Relaxed structures from a DFT study of C at the (21-31) twin boundary in hcp Ru

They can include metastable forms and reference structures, such as a clean host or a free molecule. Learned potentials proposed many of the starting structures, and made any amorphous part.

A periodic cell (CRu168), relaxed in r2SCAN with the first 24 atoms held:
169
Lattice="8.6692 6.1701 0 -6.474 6.1701 0 0 0 24.8674" pbc="T T T"
Ru -2.416 6.273 0.571
Ru 2.632 6.273 0.571
Ru 7.68 6.273 0.571
Ru -1.919 2.56 0.914
Ru 3.129 2.56 0.914
Ru 1.702 8.73 0.914
Ru -0.534 4.715 1.592
Ru 4.514 4.715 1.592
Ru 3.087 10.885 1.592
Ru 0.551 2.303 1.689
Ru -0.875 8.473 1.689
Ru 4.173 8.473 1.689
Ru -2.361 2.955 23.524
Ru 2.687 2.955 23.524
Ru -3.431 5.287 23.465
Ru 1.617 5.287 23.465
Ru 6.665 5.287 23.465
Ru 1.261 9.125 23.524
Ru 0.234 3.251 24.295
Ru -1.192 9.421 24.295
Ru 3.856 9.421 24.295
Ru -5.105 6.892 24.648
Ru -0.057 6.892 24.648
Ru 4.99 6.892 24.648
Ru -3.017 4.411 2.397
Ru 2.032 4.411 2.399
Ru 0.605 10.581 2.398
Ru -4.116 6.792 2.508
Ru 0.932 6.791 2.509
Ru 5.981 6.791 2.507
Ru -0.159 0.36 3.257
Ru -1.586 6.53 3.256
Ru 3.462 6.53 3.255
Ru -1.243 2.756 3.473
Ru 3.804 2.756 3.474
Ru 2.378 8.926 3.472
Ru 1.278 2.462 4.155
Ru -0.148 8.632 4.154
Ru 4.899 8.631 4.154
Ru -4.862 4.866 4.252
Ru 0.185 4.866 4.251
Ru 5.234 4.865 4.251
Ru -2.339 4.577 4.985
Ru 2.71 4.576 4.988
Ru 1.284 10.746 4.986
Ru -3.405 6.973 5.13
Ru 1.645 6.972 5.13
Ru 6.693 6.972 5.132
Ru -0.882 6.681 5.848
Ru 0.546 0.511 5.852
Ru 4.168 6.682 5.85
Ru -0.53 2.932 6.013
Ru -1.956 9.102 6.012
Ru 3.09 9.103 6.013
Ru 1.998 2.62 6.725
Ru 0.574 8.791 6.724
Ru 5.621 8.791 6.719
Ru -4.13 5.04 6.873
Ru 0.92 5.039 6.872
Ru 5.964 5.039 6.869
Ru -1.606 4.756 7.615
Ru 3.446 4.753 7.62
Ru 2.016 10.923 7.62
Ru -2.666 7.147 7.75
Ru 2.391 7.147 7.748
Ru 7.433 7.148 7.751
Ru -5.202 6.853 8.475
Ru -0.139 6.859 8.455
Ru 4.912 6.852 8.464
Ru 0.194 3.098 8.589
Ru -1.23 9.27 8.585
Ru 3.814 9.265 8.577
Ru -2.316 2.804 9.257
Ru 2.75 2.806 9.269
Ru 1.317 8.967 9.275
Ru -3.44 5.196 9.516
Ru 1.618 5.182 9.507
Ru 6.654 5.181 9.51
Ru -0.905 4.929 10.212
Ru 2.697 11.067 10.238
Ru 4.129 4.901 10.253
Ru -1.965 7.289 10.335
Ru 3.094 7.275 10.338
Ru -0.536 1.131 10.383
Ru 0.575 7.041 11.01
Ru -4.474 7.074 11.019
Ru 5.645 7.069 11.045
Ru 0.95 3.235 11.076
Ru -0.49 9.375 11.073
Ru 4.53 9.405 11.07
Ru 3.402 2.926 11.848
Ru -1.696 3.074 11.765
Ru 1.976 9.036 11.859
Ru 7.344 5.314 12.1
Ru 2.255 5.445 12.222
Ru -2.814 5.492 12.223
Ru -5.453 5.992 12.992
Ru -0.43 6.072 13.007
Ru 4.628 6.083 13.008
Ru 0.458 3.644 13.321
Ru 4.126 9.736 13.348
Ru -0.933 9.757 13.342
Ru -1.197 1.321 13.407
Ru -2.301 7.622 14.018
Ru -1.998 3.859 14.112
Ru 3.057 3.855 14.118
Ru 2.745 7.621 14.054
Ru 1.647 10.031 14.121
Ru 0.165 7.928 14.843
Ru 1.628 1.755 14.875
Ru -3.78 5.532 14.942
Ru 5.206 7.92 14.852
Ru 1.257 5.538 14.961
Ru 6.273 5.508 14.969
C -0.377 1.572 15.135
Ru -1.271 5.807 15.704
Ru 3.767 5.8 15.71
Ru 2.347 11.99 15.672
Ru -0.18 3.451 15.937
Ru -1.601 9.593 15.918
Ru 3.453 9.562 15.921
Ru -2.713 3.714 16.605
Ru 2.36 3.708 16.612
Ru 0.928 9.88 16.598
Ru -3.028 7.474 16.699
Ru 2.007 7.472 16.703
Ru 7.042 7.475 16.774
Ru -0.51 7.768 17.439
Ru 0.933 1.597 17.471
Ru 4.53 7.764 17.454
Ru -4.495 5.361 17.581
Ru 0.556 5.38 17.593
Ru 5.608 5.374 17.573
Ru -1.979 5.669 18.3
Ru 3.083 5.66 18.306
Ru 1.656 11.814 18.32
Ru 4.154 3.235 18.466
Ru -0.894 3.252 18.486
Ru 2.728 9.409 18.467
Ru -3.425 3.553 19.181
Ru 1.622 3.555 19.18
Ru 0.197 9.72 19.174
Ru -3.765 7.306 19.33
Ru 1.281 7.304 19.325
Ru 6.328 7.301 19.339
Ru 0.182 1.417 20.08
Ru -1.246 7.589 20.076
Ru 3.802 7.588 20.077
Ru -5.236 5.196 20.205
Ru -0.19 5.199 20.206
Ru 4.856 5.197 20.207
Ru -2.705 5.493 20.92
Ru 2.343 5.492 20.923
Ru 7.391 5.489 20.921
Ru -1.618 3.074 21.043
Ru 3.429 3.074 21.036
Ru 2.005 9.244 21.04
Ru 0.88 3.372 21.725
Ru -0.547 9.54 21.724
Ru 4.502 9.541 21.725
Ru -4.459 7.16 21.973
Ru 0.59 7.162 21.975
Ru 5.637 7.16 21.976
Ru -0.501 1.274 22.709
Ru -1.926 7.446 22.704
Ru 3.121 7.446 22.706
Ru -0.889 5.06 22.803
Ru 4.16 5.059 22.803
Ru 2.732 11.23 22.802

A periodic cell (CRu168), relaxed in r2SCAN with the first 24 atoms held:
169
Lattice="8.6692 6.1701 0 -6.474 6.1701 0 0 0 24.8674" pbc="T T T"
Ru -2.416 6.273 0.571
Ru 2.632 6.273 0.571
Ru 7.68 6.273 0.571
Ru -1.919 2.56 0.914
Ru 3.129 2.56 0.914
Ru 1.702 8.73 0.914
Ru -0.534 4.715 1.592
Ru 4.514 4.715 1.592
Ru 3.087 10.885 1.592
Ru 0.551 2.303 1.689
Ru -0.875 8.473 1.689
Ru 4.173 8.473 1.689
Ru -2.361 2.955 23.524
Ru 2.687 2.955 23.524
Ru -3.431 5.287 23.465
Ru 1.617 5.287 23.465
Ru 6.665 5.287 23.465
Ru 1.261 9.125 23.524
Ru 0.234 3.251 24.295
Ru -1.192 9.421 24.295
Ru 3.856 9.421 24.295
Ru -5.105 6.892 24.648
Ru -0.057 6.892 24.648
Ru 4.99 6.892 24.648
Ru -3.014 4.411 2.398
Ru 2.034 4.411 2.396
Ru 0.608 10.581 2.398
Ru -4.112 6.792 2.507
Ru 0.937 6.792 2.506
Ru 5.985 6.792 2.509
Ru -0.153 0.36 3.257
Ru -1.581 6.53 3.254
Ru 3.468 6.53 3.256
Ru -1.238 2.756 3.473
Ru 3.811 2.757 3.473
Ru 2.385 8.928 3.473
Ru 1.286 2.46 4.154
Ru 0.194 4.865 4.246
Ru -0.14 8.633 4.153
Ru 4.907 8.632 4.155
Ru -4.852 4.868 4.251
Ru 5.243 4.867 4.252
Ru -2.329 4.577 4.983
Ru 2.72 4.576 4.984
Ru 1.295 10.748 4.986
Ru -3.392 6.973 5.13
Ru 1.655 6.974 5.128
Ru 6.703 6.973 5.13
Ru 0.558 0.513 5.849
Ru -0.869 6.681 5.838
Ru 4.18 6.683 5.849
Ru -0.519 2.934 6.01
Ru -1.942 9.103 6.012
Ru 3.104 9.106 6.014
Ru 2.015 2.619 6.722
Ru 0.589 8.795 6.719
Ru 5.634 8.791 6.723
Ru -4.113 5.042 6.874
Ru 0.934 5.035 6.86
Ru 5.983 5.04 6.871
Ru -1.59 4.76 7.625
Ru 3.463 4.753 7.611
Ru 2.035 10.932 7.617
Ru -2.646 7.149 7.742
Ru 7.454 7.149 7.748
Ru 2.409 7.152 7.74
Ru -0.131 6.85 8.435
Ru -5.169 6.851 8.469
Ru 4.927 6.857 8.462
Ru 0.212 3.096 8.578
Ru -1.218 9.276 8.589
Ru 3.841 9.278 8.588
Ru -2.287 2.804 9.268
Ru 2.767 2.792 9.274
Ru 1.345 8.991 9.268
Ru -3.418 5.191 9.535
Ru 1.643 5.167 9.479
Ru 6.675 5.19 9.521
Ru -0.893 4.915 10.226
Ru -0.517 1.114 10.345
Ru 4.143 4.907 10.251
Ru 3.141 7.295 10.329
Ru 2.716 11.07 10.252
Ru -1.928 7.298 10.357
Ru 0.668 7.076 10.879
Ru 0.954 3.236 11.043
Ru -4.449 7.054 11.032
Ru 5.653 7.062 11.027
Ru -0.471 9.397 11.082
Ru 4.585 9.4 11.092
Ru -1.632 2.926 11.825
Ru 1.984 9.095 11.842
Ru 3.381 2.936 11.862
Ru 2.285 5.46 12.137
Ru 7.313 5.446 12.204
Ru -2.754 5.487 12.211
Ru -0.492 6.562 12.887
Ru -5.485 6.075 12.997
Ru 4.619 6.07 13.002
Ru 0.563 3.474 13.35
Ru -0.95 9.768 13.35
Ru 4.093 9.774 13.348
Ru -0.913 1.402 14.031
C -0.443 5.018 13.985
Ru 2.7 7.621 14.026
Ru -2.039 3.792 14.101
Ru 3.073 3.908 14.126
Ru -2.402 7.711 14.076
Ru 1.627 10.035 14.121
Ru 1.567 1.729 14.892
Ru 5.173 7.906 14.854
Ru 0.135 8.008 14.917
Ru -3.818 5.529 14.962
Ru 6.291 5.535 14.965
Ru 1.262 5.581 14.96
Ru -1.312 5.814 15.728
Ru 3.785 5.817 15.713
Ru 2.335 11.964 15.715
Ru -0.2 3.382 15.947
Ru -1.641 9.605 15.943
Ru 3.423 9.582 15.923
Ru -2.73 3.699 16.617
Ru 2.319 3.718 16.606
Ru 0.906 9.879 16.623
Ru -3.071 7.479 16.728
Ru 1.991 7.475 16.702
Ru 7.04 7.471 16.705
Ru -0.537 7.757 17.447
Ru 4.519 7.766 17.449
Ru 0.894 1.595 17.458
Ru -4.513 5.369 17.586
Ru 0.538 5.363 17.591
Ru 5.587 5.374 17.596
Ru -1.986 5.657 18.311
Ru 3.058 5.662 18.306
Ru 1.638 11.833 18.308
Ru -0.911 3.239 18.47
Ru 4.138 3.241 18.472
Ru 2.715 9.414 18.474
Ru -3.436 3.551 19.18
Ru 1.611 3.552 19.181
Ru 0.185 9.725 19.185
Ru -3.779 7.304 19.336
Ru 1.269 7.306 19.328
Ru 6.317 7.304 19.332
Ru 0.169 1.417 20.082
Ru -1.255 7.588 20.081
Ru 3.791 7.588 20.078
Ru -5.247 5.196 20.208
Ru -0.199 5.196 20.207
Ru 4.846 5.196 20.207
Ru -2.714 5.49 20.924
Ru 2.334 5.492 20.921
Ru 7.381 5.489 20.923
Ru -1.626 3.075 21.043
Ru 3.421 3.075 21.042
Ru 1.996 9.243 21.04
Ru 0.874 3.37 21.726
Ru -0.553 9.541 21.727
Ru 4.494 9.54 21.727
Ru -4.465 7.161 21.977
Ru 0.583 7.161 21.975
Ru 5.631 7.162 21.976
Ru -0.506 1.276 22.707
Ru -1.931 7.445 22.705
Ru 3.116 7.446 22.706
Ru -0.891 5.06 22.804
Ru 4.156 5.061 22.804
Ru 2.73 11.231 22.804

A periodic cell (CRu168), relaxed in r2SCAN with the first 24 atoms held:
169
Lattice="8.6692 6.1701 0 -6.474 6.1701 0 0 0 24.8674" pbc="T T T"
Ru -2.416 6.273 0.571
Ru 2.632 6.273 0.571
Ru 7.68 6.273 0.571
Ru -1.919 2.56 0.914
Ru 3.129 2.56 0.914
Ru 1.702 8.73 0.914
Ru -0.534 4.715 1.592
Ru 4.514 4.715 1.592
Ru 3.087 10.885 1.592
Ru 0.551 2.303 1.689
Ru -0.875 8.473 1.689
Ru 4.173 8.473 1.689
Ru -2.361 2.955 23.524
Ru 2.687 2.955 23.524
Ru -3.431 5.287 23.465
Ru 1.617 5.287 23.465
Ru 6.665 5.287 23.465
Ru 1.261 9.125 23.524
Ru 0.234 3.251 24.295
Ru -1.192 9.421 24.295
Ru 3.856 9.421 24.295
Ru -5.105 6.892 24.648
Ru -0.057 6.892 24.648
Ru 4.99 6.892 24.648
Ru -3.017 4.412 2.397
Ru 2.031 4.411 2.396
Ru 0.605 10.582 2.398
Ru -4.116 6.792 2.506
Ru 0.932 6.791 2.507
Ru 5.98 6.792 2.508
Ru -0.16 0.361 3.255
Ru -1.587 6.531 3.255
Ru 3.462 6.531 3.255
Ru -1.244 2.757 3.472
Ru 3.804 2.757 3.472
Ru 2.378 8.927 3.473
Ru 1.276 2.462 4.153
Ru 0.185 4.867 4.25
Ru 5.233 4.867 4.25
Ru -0.149 8.633 4.154
Ru 4.899 8.633 4.154
Ru -4.862 4.867 4.251
Ru -2.338 4.578 4.985
Ru 2.709 4.579 4.983
Ru 1.282 10.748 4.986
Ru -3.405 6.973 5.129
Ru 1.643 6.975 5.128
Ru 6.691 6.973 5.13
Ru 0.545 0.513 5.849
Ru -0.882 6.683 5.847
Ru 4.165 6.684 5.847
Ru -0.533 2.934 6.011
Ru -1.958 9.104 6.009
Ru 3.09 9.105 6.011
Ru 1.997 2.622 6.715
Ru 0.572 8.794 6.722
Ru 5.62 8.794 6.722
Ru -4.133 5.041 6.869
Ru 0.915 5.041 6.869
Ru 5.965 5.042 6.87
Ru -1.61 4.755 7.617
Ru 3.44 4.758 7.612
Ru 2.018 10.926 7.62
Ru -2.665 7.15 7.742
Ru 2.382 7.151 7.747
Ru 7.437 7.151 7.748
Ru -5.187 6.854 8.468
Ru -0.153 6.856 8.463
Ru 4.905 6.861 8.456
Ru 0.19 3.099 8.575
Ru -1.233 9.272 8.578
Ru 3.816 9.274 8.583
Ru -2.309 2.802 9.271
Ru 2.733 2.808 9.253
Ru 1.318 8.98 9.267
Ru -3.441 5.183 9.521
Ru 1.605 5.2 9.51
Ru 6.66 5.187 9.508
Ru -0.92 4.902 10.233
Ru 4.137 4.921 10.216
Ru -0.53 1.113 10.335
Ru -1.97 7.299 10.344
Ru 3.079 7.291 10.335
Ru 2.694 11.072 10.258
Ru 5.623 7.049 11.015
Ru -4.457 7.074 11.042
Ru 0.568 7.065 11.007
Ru 0.918 3.239 11.062
Ru -0.487 9.4 11.063
Ru 4.55 9.377 11.07
Ru 3.361 3.034 11.77
Ru -1.648 2.898 11.851
Ru 1.962 9.087 11.858
Ru -2.762 5.359 12.133
Ru 2.244 5.487 12.199
Ru 7.326 5.461 12.211
Ru -0.349 5.942 13
Ru -5.46 6.068 13.005
Ru 4.619 6.082 13.01
Ru 0.537 3.517 13.347
Ru -0.862 9.839 13.313
Ru 4.133 9.753 13.341
Ru -2.24 7.526 13.448
Ru -0.902 1.443 14.018
Ru 2.733 7.631 14.046
Ru -1.95 3.852 14.114
Ru 3.11 3.886 14.114
Ru 1.66 10.047 14.123
Ru 0.156 7.909 14.784
Ru 5.222 7.926 14.848
Ru 1.575 1.743 14.903
Ru -3.775 5.507 14.942
Ru 1.278 5.531 14.943
Ru 6.317 5.545 14.976
C -2.881 8.27 15.06
Ru -1.242 5.809 15.671
Ru 3.783 5.821 15.713
Ru 2.365 11.985 15.703
Ru -0.188 3.418 15.93
Ru -1.573 9.618 15.941
Ru 3.458 9.601 15.92
Ru -2.692 3.708 16.603
Ru 2.338 3.728 16.622
Ru 0.928 9.87 16.601
Ru 2.007 7.477 16.683
Ru 7.059 7.477 16.705
Ru -3.043 7.44 16.83
Ru -0.493 7.76 17.439
Ru 4.536 7.77 17.436
Ru 0.895 1.593 17.476
Ru -4.482 5.373 17.586
Ru 0.555 5.369 17.578
Ru 5.607 5.373 17.591
Ru -1.956 5.645 18.321
Ru 3.078 5.666 18.302
Ru 1.656 11.824 18.3
Ru -0.892 3.236 18.473
Ru 4.162 3.249 18.492
Ru 2.726 9.402 18.465
Ru -3.422 3.548 19.177
Ru 1.627 3.552 19.184
Ru 0.202 9.721 19.181
Ru 1.285 7.304 19.324
Ru 6.33 7.302 19.325
Ru -3.773 7.3 19.363
Ru 0.176 1.416 20.084
Ru -1.239 7.586 20.079
Ru 3.804 7.589 20.076
Ru -5.237 5.193 20.205
Ru -0.185 5.195 20.207
Ru 4.86 5.199 20.209
Ru -2.703 5.486 20.927
Ru 2.345 5.492 20.921
Ru 7.391 5.49 20.921
Ru -1.616 3.072 21.043
Ru 3.432 3.076 21.045
Ru 2.004 9.242 21.037
Ru 0.88 3.37 21.729
Ru -0.544 9.541 21.725
Ru 4.501 9.539 21.724
Ru -4.459 7.158 21.979
Ru 0.59 7.161 21.973
Ru 5.638 7.161 21.975
Ru -0.502 1.275 22.712
Ru -1.925 7.444 22.706
Ru 3.122 7.446 22.704
Ru -0.888 5.06 22.804
Ru 4.16 5.061 22.804
Ru 2.732 11.229 22.804

A periodic cell (CRu168), relaxed in r2SCAN with the first 24 atoms held:
169
Lattice="8.6692 6.1701 0 -6.474 6.1701 0 0 0 24.8674" pbc="T T T"
Ru -2.416 6.273 0.571
Ru 2.632 6.273 0.571
Ru 7.68 6.273 0.571
Ru -1.919 2.56 0.914
Ru 3.129 2.56 0.914
Ru 1.702 8.73 0.914
Ru -0.534 4.715 1.592
Ru 4.514 4.715 1.592
Ru 3.087 10.885 1.592
Ru 0.551 2.303 1.689
Ru -0.875 8.473 1.689
Ru 4.173 8.473 1.689
Ru -2.361 2.955 23.524
Ru 2.687 2.955 23.524
Ru -3.431 5.287 23.465
Ru 1.617 5.287 23.465
Ru 6.665 5.287 23.465
Ru 1.261 9.125 23.524
Ru 0.234 3.251 24.295
Ru -1.192 9.421 24.295
Ru 3.856 9.421 24.295
Ru -5.105 6.892 24.648
Ru -0.057 6.892 24.648
Ru 4.99 6.892 24.648
Ru -3.018 4.407 2.394
Ru 2.031 4.408 2.396
Ru 0.603 10.578 2.395
Ru -4.12 6.787 2.502
Ru 0.931 6.788 2.506
Ru 5.978 6.787 2.506
Ru -1.59 6.524 3.249
Ru -0.163 0.355 3.253
Ru 3.46 6.525 3.253
Ru -1.248 2.748 3.471
Ru 3.8 2.749 3.47
Ru 2.374 8.919 3.472
Ru 1.273 2.453 4.152
Ru -4.866 4.857 4.245
Ru 0.182 4.855 4.242
Ru 5.231 4.858 4.249
Ru -0.152 8.625 4.152
Ru 4.894 8.622 4.155
Ru -2.342 4.567 4.979
Ru 2.707 4.566 4.985
Ru 1.28 10.739 4.983
Ru -3.411 6.961 5.119
Ru 1.64 6.961 5.121
Ru 6.686 6.962 5.129
Ru 0.539 0.5 5.842
Ru -0.885 6.668 5.833
Ru 4.162 6.672 5.846
Ru -0.538 2.918 6.005
Ru -1.963 9.089 6.008
Ru 3.087 9.093 6.01
Ru 1.995 2.606 6.724
Ru 0.567 8.78 6.717
Ru 5.616 8.774 6.725
Ru -4.139 5.025 6.863
Ru 0.918 5.023 6.874
Ru 5.957 5.025 6.871
Ru -1.613 4.737 7.607
Ru 3.443 4.733 7.622
Ru 2.007 10.911 7.617
Ru -2.673 7.133 7.718
Ru 2.386 7.131 7.74
Ru 7.426 7.13 7.745
Ru -0.154 6.841 8.428
Ru -5.204 6.833 8.46
Ru 4.895 6.833 8.467
Ru 0.186 3.08 8.569
Ru -1.247 9.247 8.587
Ru 3.808 9.252 8.581
Ru -2.311 2.782 9.275
Ru 2.74 2.776 9.268
Ru 1.306 8.975 9.258
Ru -3.446 5.148 9.501
Ru 1.594 5.166 9.469
Ru 6.632 5.172 9.523
Ru -0.91 4.87 10.221
Ru -1.973 7.21 10.24
Ru 2.685 11.043 10.242
Ru -0.549 1.077 10.344
Ru 4.092 4.901 10.289
Ru 3.077 7.307 10.29
Ru 0.527 7.072 10.95
Ru -4.485 6.981 10.995
Ru 5.61 7.055 11.027
Ru 0.893 3.167 11.059
Ru -0.48 9.409 11.076
Ru 4.556 9.39 11.091
Ru 3.606 2.712 11.87
Ru -1.636 2.93 11.863
Ru 1.952 9.06 11.875
Ru 7.298 5.441 12.215
Ru -2.793 5.465 12.212
C 2.195 3.968 12.32
Ru 2.229 5.859 12.283
Ru -5.484 6.073 13.015
Ru -0.45 6.126 13.013
Ru 4.685 6.132 13.057
Ru 0.435 3.622 13.388
Ru -0.897 9.811 13.376
Ru 4.122 9.789 13.355
Ru -0.886 1.477 14.057
Ru -2.005 3.89 14.133
Ru 3.095 3.927 14.124
Ru -2.288 7.635 14.101
Ru 2.766 7.677 14.119
Ru 1.669 10.061 14.142
Ru 1.595 1.769 14.859
Ru 0.186 7.951 14.869
Ru 5.234 7.958 14.886
Ru -3.782 5.572 14.969
Ru 1.25 5.584 15.001
Ru 6.327 5.566 14.986
Ru -1.265 5.814 15.732
Ru 3.785 5.828 15.734
Ru 2.363 12.005 15.719
Ru -0.178 3.427 15.924
Ru -1.585 9.594 15.934
Ru 3.453 9.617 15.948
Ru -2.694 3.731 16.62
Ru 2.356 3.728 16.59
Ru 0.929 9.898 16.616
Ru -3.03 7.492 16.72
Ru 2.019 7.496 16.728
Ru 7.068 7.496 16.726
Ru 0.923 1.617 17.447
Ru -0.506 7.78 17.452
Ru 4.544 7.783 17.457
Ru -4.488 5.392 17.596
Ru 0.561 5.381 17.595
Ru 5.61 5.384 17.597
Ru -1.961 5.674 18.313
Ru 3.088 5.671 18.312
Ru 1.658 11.846 18.311
Ru -0.886 3.253 18.481
Ru 4.16 3.253 18.471
Ru 2.736 9.426 18.48
Ru -3.418 3.565 19.185
Ru 1.629 3.564 19.184
Ru 0.202 9.734 19.185
Ru -3.764 7.317 19.336
Ru 1.285 7.314 19.337
Ru 6.334 7.315 19.336
Ru 0.185 1.426 20.082
Ru -1.242 7.597 20.08
Ru 3.806 7.596 20.084
Ru -5.234 5.206 20.211
Ru -0.186 5.206 20.212
Ru 4.861 5.206 20.212
Ru -2.702 5.498 20.927
Ru 2.346 5.497 20.925
Ru 7.394 5.498 20.925
Ru -1.614 3.082 21.044
Ru 3.433 3.082 21.043
Ru 2.006 9.251 21.045
Ru 0.883 3.376 21.726
Ru -0.544 9.546 21.727
Ru 4.503 9.547 21.727
Ru -4.457 7.165 21.977
Ru 0.591 7.165 21.977
Ru 5.638 7.165 21.978
Ru -0.5 1.279 22.706
Ru -1.926 7.448 22.708
Ru 3.122 7.448 22.707
Ru -0.887 5.063 22.807
Ru 4.161 5.063 22.806
Ru 2.734 11.234 22.807

A periodic cell (CRu167), relaxed in r2SCAN with the first 24 atoms held:
168
Lattice="8.6692 6.1701 0 -6.474 6.1701 0 0 0 24.8674" pbc="T T T"
Ru -2.416 6.273 0.571
Ru 2.632 6.273 0.571
Ru 7.68 6.273 0.571
Ru -1.919 2.56 0.914
Ru 3.129 2.56 0.914
Ru 1.702 8.73 0.914
Ru -0.534 4.715 1.592
Ru 4.514 4.715 1.592
Ru 3.087 10.885 1.592
Ru 0.551 2.303 1.689
Ru -0.875 8.473 1.689
Ru 4.173 8.473 1.689
Ru -2.361 2.955 23.524
Ru 2.687 2.955 23.524
Ru -3.431 5.287 23.465
Ru 1.617 5.287 23.465
Ru 6.665 5.287 23.465
Ru 1.261 9.125 23.524
Ru 0.234 3.251 24.295
Ru -1.192 9.421 24.295
Ru 3.856 9.421 24.295
Ru -5.105 6.892 24.648
Ru -0.057 6.892 24.648
Ru 4.99 6.892 24.648
Ru -3.014 4.414 2.414
Ru 2.031 4.413 2.408
Ru 0.606 10.584 2.409
Ru -4.116 6.795 2.524
Ru 0.931 6.795 2.522
Ru 5.981 6.795 2.521
Ru -0.159 0.366 3.273
Ru -1.588 6.535 3.272
Ru 3.46 6.533 3.269
Ru -1.242 2.761 3.493
Ru 3.801 2.761 3.486
Ru 2.377 8.929 3.485
Ru 1.271 2.47 4.18
Ru -0.154 8.638 4.168
Ru 4.897 8.639 4.168
Ru -4.86 4.875 4.273
Ru 0.183 4.874 4.274
Ru 5.231 4.873 4.267
Ru -2.337 4.583 5.017
Ru 2.702 4.583 5.007
Ru 1.279 10.754 5.003
Ru 1.637 6.979 5.145
Ru -3.408 6.986 5.159
Ru 6.689 6.984 5.152
Ru 0.543 0.525 5.878
Ru -0.888 6.69 5.876
Ru 4.158 6.692 5.871
Ru -1.964 9.109 6.031
Ru 3.086 9.116 6.028
Ru -0.53 2.944 6.068
Ru 0.569 8.8 6.743
Ru 5.617 8.803 6.749
Ru 1.983 2.634 6.776
Ru 0.909 5.049 6.912
Ru -4.136 5.06 6.905
Ru 5.959 5.052 6.89
Ru 3.44 4.759 7.631
Ru 2.011 10.943 7.638
Ru -1.615 4.769 7.671
Ru 2.361 7.138 7.792
Ru -2.663 7.155 7.791
Ru 7.437 7.167 7.783
Ru -5.194 6.879 8.525
Ru -0.168 6.858 8.513
Ru 4.897 6.868 8.476
Ru -1.244 9.287 8.606
Ru 3.798 9.292 8.596
Ru 0.205 3.112 8.72
Ru -2.342 2.82 9.285
Ru 2.753 2.831 9.323
Ru 1.3 9.001 9.287
Ru 1.625 5.237 9.519
Ru 6.643 5.207 9.534
Ru -3.448 5.229 9.581
Ru -0.888 4.88 10.339
Ru 4.099 4.915 10.274
Ru 2.682 11.099 10.27
Ru -0.548 1.149 10.404
Ru -1.998 7.329 10.425
Ru 3.074 7.305 10.351
C -0.012 3.103 10.986
Ru 5.583 7.048 11.029
Ru 0.57 7.073 11.034
Ru -4.479 7.172 11.099
Ru -0.49 9.407 11.076
Ru 4.503 9.41 11.07
Ru -1.783 2.882 11.9
Ru 3.304 3.015 11.854
Ru 1.957 9.098 11.861
Ru 7.284 5.433 12.209
Ru -2.858 5.465 12.225
Ru 2.246 5.503 12.225
Ru 0.735 3.373 12.851
Ru -5.494 6.018 13.02
Ru -0.417 5.957 13.007
Ru 4.63 6.046 13.007
Ru -0.927 9.746 13.334
Ru 4.123 9.738 13.351
Ru -0.899 1.429 14.022
Ru -2.293 7.594 13.974
Ru 2.74 7.602 14.004
Ru -1.927 3.882 14.089
Ru 3.098 3.862 14.112
Ru 1.652 10.018 14.12
Ru 1.605 1.736 14.778
Ru 0.173 7.892 14.805
Ru 5.22 7.915 14.832
Ru -3.768 5.527 14.928
Ru 1.278 5.486 14.902
Ru 6.33 5.538 14.926
Ru -1.241 5.791 15.668
Ru 3.805 5.794 15.681
Ru 2.372 11.967 15.678
Ru -0.137 3.395 15.829
Ru -1.595 9.566 15.9
Ru 3.453 9.57 15.91
Ru -2.678 3.696 16.561
Ru 2.358 3.696 16.579
Ru 0.931 9.862 16.585
Ru 2.016 7.444 16.656
Ru -3.028 7.46 16.657
Ru 7.074 7.461 16.667
Ru 0.927 1.585 17.402
Ru -0.5 7.746 17.411
Ru 4.545 7.752 17.42
Ru -4.48 5.356 17.555
Ru 0.563 5.352 17.553
Ru 5.615 5.356 17.562
Ru -1.96 5.65 18.275
Ru 3.087 5.647 18.276
Ru 1.661 11.819 18.28
Ru -0.878 3.232 18.415
Ru 4.166 3.226 18.444
Ru 2.737 9.396 18.448
Ru -3.41 3.543 19.153
Ru 1.634 3.54 19.152
Ru 0.208 9.71 19.159
Ru -3.758 7.295 19.3
Ru 1.291 7.293 19.303
Ru 6.339 7.296 19.303
Ru 0.19 1.414 20.05
Ru -1.238 7.58 20.055
Ru 3.81 7.581 20.059
Ru -5.23 5.189 20.183
Ru -0.183 5.185 20.178
Ru 4.865 5.188 20.183
Ru -2.699 5.484 20.901
Ru 2.349 5.484 20.904
Ru 7.395 5.485 20.904
Ru -1.61 3.069 21.02
Ru 3.435 3.066 21.023
Ru 2.008 9.236 21.025
Ru 0.885 3.365 21.709
Ru -0.541 9.536 21.712
Ru 4.508 9.536 21.709
Ru -4.453 7.157 21.959
Ru 0.594 7.156 21.96
Ru 5.643 7.157 21.961
Ru -0.496 1.275 22.689
Ru -1.923 7.444 22.692
Ru 3.125 7.444 22.693
Ru -0.886 5.056 22.786
Ru 4.161 5.057 22.79
Ru 2.735 11.227 22.788
